Relaxed surfaces of Sr3CuZn3 (C2/m)

Miller indices refer to the conventional cell with roughly a = 11.7 Å, b = 4.5 Å, c = 15.9 Å, beta = 108.8°. A slab's termination, or an adsorbate's site, needn't be the most stable one. Unless it was free, the lattice is the bulk crystal's, which may come from another functional.

A (20-1) slab (4 Cu, 12 Sr and 12 Zn atoms), relaxed in RPBE:
28
Lattice="4.6165 0 0 2.3082 15.0496 0 0 0 25.2941" pbc="T T F"
Sr 2.309 9.112 7.84
Sr 2.311 14.002 7.809
Sr 4.616 3.822 8.072
Zn 4.619 11.521 8.8
Zn 2.311 1.308 8.936
Zn 4.617 7.021 8.91
Cu 2.307 5.944 9.377
Cu 4.617 9.264 10.14
Zn 4.618 13.899 10.186
Zn 2.308 3.55 10.434
Zn 2.307 8.106 10.945
Sr 2.308 11.533 11.14
Sr 4.617 1.118 11.359
Sr 4.616 5.664 11.81
Sr 4.617 9.14 13.484
Sr 4.616 13.686 13.935
Sr 2.308 3.271 14.154
Zn 2.309 6.698 14.349
Zn 2.309 11.254 14.86
Zn 4.615 0.905 15.108
Cu 4.616 5.539 15.154
Cu 2.309 8.86 15.917
Zn 4.616 7.782 16.384
Zn 2.305 13.496 16.358
Zn 4.614 3.283 16.494
Sr 4.617 10.982 17.222
Sr 2.305 0.802 17.485
Sr 2.308 5.692 17.454

A (20-1) slab with C added as an adsorbate (1 C, 8 Cu, 24 Sr and 24 Zn atoms), relaxed in RPBE with the first 34 atoms held:
57
Lattice="9.2329 0 0 2.3082 15.0496 0 0 0 25.2941" pbc="T T F"
Sr 2.309 9.112 6.59
Sr 6.925 9.112 6.59
Sr 2.311 14.002 6.559
Sr 6.928 14.002 6.559
Sr 4.616 3.822 6.822
Sr 9.233 3.822 6.822
Zn 4.619 11.521 7.55
Zn 9.235 11.521 7.55
Zn 2.311 1.308 7.686
Zn 6.928 1.308 7.686
Zn 4.617 7.021 7.66
Zn 9.233 7.021 7.66
Cu 2.307 5.944 8.127
Cu 6.924 5.944 8.127
Cu 4.617 9.264 8.89
Cu 9.234 9.264 8.89
Zn 4.618 13.899 8.936
Zn 9.234 13.899 8.936
Zn 2.308 3.55 9.184
Zn 6.924 3.55 9.184
Zn 2.307 8.106 9.695
Zn 6.924 8.106 9.695
Sr 2.308 11.533 9.89
Sr 6.925 11.533 9.89
Sr 4.617 1.118 10.109
Sr 9.234 1.118 10.109
Sr 4.616 5.664 10.56
Sr 9.233 5.664 10.56
Sr 4.617 9.14 12.234
Sr 9.233 9.14 12.234
Sr 4.616 13.686 12.685
Sr 9.232 13.686 12.685
Sr 2.308 3.271 12.904
Sr 6.924 3.271 12.904
Zn 2.309 6.703 13.081
Zn 6.929 6.708 13.091
Zn 2.282 11.25 13.529
Zn 6.957 11.253 13.529
Zn 4.653 0.926 13.802
Zn 9.201 0.923 13.799
Cu 4.618 5.535 13.911
Cu 9.228 5.534 13.917
Cu 2.313 8.877 14.67
Cu 6.924 8.893 14.672
Zn 4.619 7.794 15.141
Zn 9.228 7.812 15.157
Zn 2.59 13.502 15.188
Zn 6.632 13.504 15.181
Zn 4.607 3.26 15.258
Zn 9.23 3.255 15.26
C 4.61 13.497 15.381
Sr 9.229 11.108 15.89
Sr 6.922 0.674 16.15
Sr 4.617 10.981 16.06
Sr 2.31 5.703 16.192
Sr 6.923 5.698 16.195
Sr 2.305 0.839 16.323

A (20-1) slab with C added as an adsorbate (1 C, 8 Cu, 24 Sr and 24 Zn atoms), relaxed in RPBE with the first 34 atoms held:
57
Lattice="9.2329 0 0 2.3082 15.0496 0 0 0 25.2941" pbc="T T F"
Sr 2.309 9.112 6.59
Sr 6.925 9.112 6.59
Sr 2.311 14.002 6.559
Sr 6.928 14.002 6.559
Sr 4.616 3.822 6.822
Sr 9.233 3.822 6.822
Zn 4.619 11.521 7.55
Zn 9.235 11.521 7.55
Zn 2.311 1.308 7.686
Zn 6.928 1.308 7.686
Zn 4.617 7.021 7.66
Zn 9.233 7.021 7.66
Cu 2.307 5.944 8.127
Cu 6.924 5.944 8.127
Cu 4.617 9.264 8.89
Cu 9.234 9.264 8.89
Zn 4.618 13.899 8.936
Zn 9.234 13.899 8.936
Zn 2.308 3.55 9.184
Zn 6.924 3.55 9.184
Zn 2.307 8.106 9.695
Zn 6.924 8.106 9.695
Sr 2.308 11.533 9.89
Sr 6.925 11.533 9.89
Sr 4.617 1.118 10.109
Sr 9.234 1.118 10.109
Sr 4.616 5.664 10.56
Sr 9.233 5.664 10.56
Sr 4.617 9.14 12.234
Sr 9.233 9.14 12.234
Sr 4.616 13.686 12.685
Sr 9.232 13.686 12.685
Sr 2.308 3.271 12.904
Sr 6.924 3.271 12.904
Zn 2.304 6.685 13.078
Zn 6.927 6.68 13.08
Zn 2.3 11.24 13.589
Zn 6.942 11.256 13.612
Cu 4.614 5.614 13.678
Zn 9.229 0.897 13.857
Cu 9.227 5.503 13.9
Zn 4.611 0.977 13.98
Cu 2.342 8.804 14.666
Cu 6.894 8.811 14.66
Zn 9.223 7.764 15.078
Zn 2.311 13.467 15.093
Zn 6.916 13.488 15.106
Zn 9.222 3.252 15.25
Zn 4.618 7.597 15.254
Zn 4.615 3.285 15.479
C 4.609 5.279 15.574
Sr 4.616 10.868 15.912
Sr 9.237 10.953 15.943
Sr 6.948 0.757 16.248
Sr 2.27 0.759 16.253
Sr 2.21 5.676 16.332
Sr 7.011 5.666 16.337
